Relaxed structures from a DFT study of the aqueous cleavage of the Si-O bond of Si(OSiH3)2F-OSiH3 (a cluster model of SiO2) by H3PO4 with H3O⁺; 3 further explicit waters, its parts already together

They can include metastable forms and fragments. Learned potentials proposed many of the starting structures.

The reactants' complex (1 F, 21 H, 11 O, 1 P and 4 Si atoms, charge +1, singlet), relaxed in B3LYP-D4 in a continuum of water:
38
pbc="F F F"
F -1.257 4.377 -0.85
Si -0.901 2.851 -0.497
O -1.847 1.929 -1.453
Si -2.165 1.7 -3.083
O 0.656 2.672 -0.834
Si 1.959 1.713 -1.185
O -1.287 2.634 1.041
Si -0.928 2.017 2.536
O -1.044 -1.503 -1.509
P -1.186 -0.98 -0.045
O -1.321 -2.246 0.861
O -2.617 -0.32 -0.006
O -0.101 -0.043 0.37
O 1.707 -0.992 1.88
O -0.276 -2.081 3.284
O 2.691 -2.74 0.341
O 1.374 -2.326 -2.076
H -0.902 1.357 -3.773
H -3.135 0.59 -3.165
H -2.735 2.947 -3.639
H 2.557 1.191 0.061
H 1.557 0.612 -2.085
H 2.939 2.582 -1.876
H 0.526 1.785 2.659
H -1.354 3.038 3.522
H -1.686 0.77 2.763
H -0.119 -1.829 -1.761
H -0.994 -2.172 1.81
H -2.636 0.554 -0.457
H 1.119 -1.457 2.542
H 1.034 -0.523 1.259
H 2.155 -1.72 1.285
H -0.71 -1.465 3.898
H -0.2 -2.924 3.763
H 2.263 -2.61 -0.54
H 3.643 -2.636 0.187
H 1.836 -1.638 -2.585
H 1.388 -3.116 -2.643

The products' complex (1 F, 21 H, 11 O, 1 P and 4 Si atoms, charge +1, singlet), relaxed in B3LYP-D4 in a continuum of water:
38
pbc="F F F"
F 2.586 1.834 1.147
Si 1.61 0.832 0.357
O 2.125 0.711 -1.138
Si 2.376 0.988 -2.747
O 1.606 -0.561 1.13
Si 1.362 -1.566 2.423
O -0.335 -1.604 -1.241
Si 0.837 -2.727 -1.579
O -2.267 2.262 0.405
P -1.142 1.822 1.272
O -0.774 2.9 2.321
O -1.394 0.504 2.073
O 0.14 1.554 0.38
O -3.327 0.43 -1.02
O 1.214 2.422 3.857
O -2.296 -1.385 0.531
O -1.658 0.034 -2.984
H 1.212 0.483 -3.507
H 2.535 2.444 -2.962
H 3.605 0.269 -3.146
H 1.294 -0.756 3.661
H 0.104 -2.313 2.223
H 2.508 -2.499 2.483
H 2.057 -2.087 -2.125
H 1.143 -3.395 -0.296
H 0.343 -3.724 -2.562
H -2.952 1.23 -0.493
H 0.017 2.705 2.952
H -1.753 -0.279 1.536
H -3.098 -0.365 -0.434
H -2.74 0.327 -1.842
H -0.722 -1.041 -1.954
H 1.154 1.526 4.228
H 2.014 2.408 3.305
H -2.684 -2.204 0.876
H -1.534 -1.631 -0.062
H -1.15 0.811 -3.271
H -2.015 -0.359 -3.797

An intermediate (1 F, 21 H, 11 O, 1 P and 4 Si atoms, charge +1, singlet), relaxed in B3LYP-D4 in a continuum of water:
38
pbc="F F F"
F -0.859 2.97 -0.679
Si -0.564 1.426 -0.015
O -1.985 0.825 -0.629
Si -2.799 1.001 -2.061
O 0.858 1.313 -0.904
Si 1.461 2.417 -2.017
O -0.531 2.02 1.515
Si -0.254 1.434 3.033
O -0.638 -2.104 -1.043
P -0.602 -1.698 0.464
O 0.399 -2.631 1.206
O -2 -2.042 1.009
O -0.182 -0.257 0.675
O 2.66 -0.51 -0.537
O 1.756 -2.364 -2.13
O -3.638 -0.189 1.446
O 2.638 -1.467 1.895
H -1.838 0.992 -3.187
H -3.725 -0.149 -2.172
H -3.575 2.263 -2.074
H 0.508 2.623 -3.127
H 1.805 3.697 -1.363
H 2.693 1.78 -2.535
H -1.252 0.404 3.403
H 1.113 0.871 3.15
H -0.38 2.587 3.956
H 0.252 -2.208 -1.499
H 1.262 -2.216 1.524
H -2.681 -1.282 1.231
H 2.389 -1.272 -1.148
H 2.702 -0.858 0.411
H 1.915 0.18 -0.596
H 2.127 -3.259 -2.046
H 1.832 -2.132 -3.071
H -3.25 0.464 0.83
H -3.54 0.195 2.332
H 2.537 -0.796 2.593
H 3.386 -2.028 2.161

An intermediate (1 F, 21 H, 11 O, 1 P and 4 Si atoms, charge +1, singlet), relaxed in B3LYP-D4 in a continuum of water:
38
pbc="F F F"
F -1.445 -0.167 1.859
Si -1.024 0.219 0.248
O -2.113 1.438 0.16
Si -3.209 2.192 1.148
O -1.271 -1.306 -0.282
Si -1.811 -2.737 0.35
O -0.608 0.693 -1.538
Si -1.169 2.07 -2.362
O 1.939 0.66 2.761
P 1.851 0.124 1.311
O 1.719 -1.432 1.431
O 3.047 0.565 0.529
O 0.54 0.653 0.652
O 1.277 -0.735 -2.573
O 1.931 -2.721 -0.855
O -0.205 0.665 4.133
O 3.015 1.032 -1.894
H -4.272 1.242 1.55
H -3.79 3.301 0.36
H -2.528 2.726 2.351
H -0.929 -3.194 1.447
H -3.197 -2.585 0.85
H -1.783 -3.724 -0.753
H -0.82 3.283 -1.6
H -2.619 1.959 -2.6
H -0.429 2.03 -3.642
H 1.082 0.669 3.34
H 1.801 -1.952 0.571
H 3.05 0.845 -0.841
H 1.481 -1.532 -2.015
H 1.175 -1.04 -3.489
H 0.091 0.108 -1.99
H 1.396 -3.531 -0.906
H 2.845 -3.012 -1.007
H -0.451 1.562 4.413
H -0.846 0.426 3.431
H 3.9 0.877 -2.269
H 2.379 0.331 -2.28
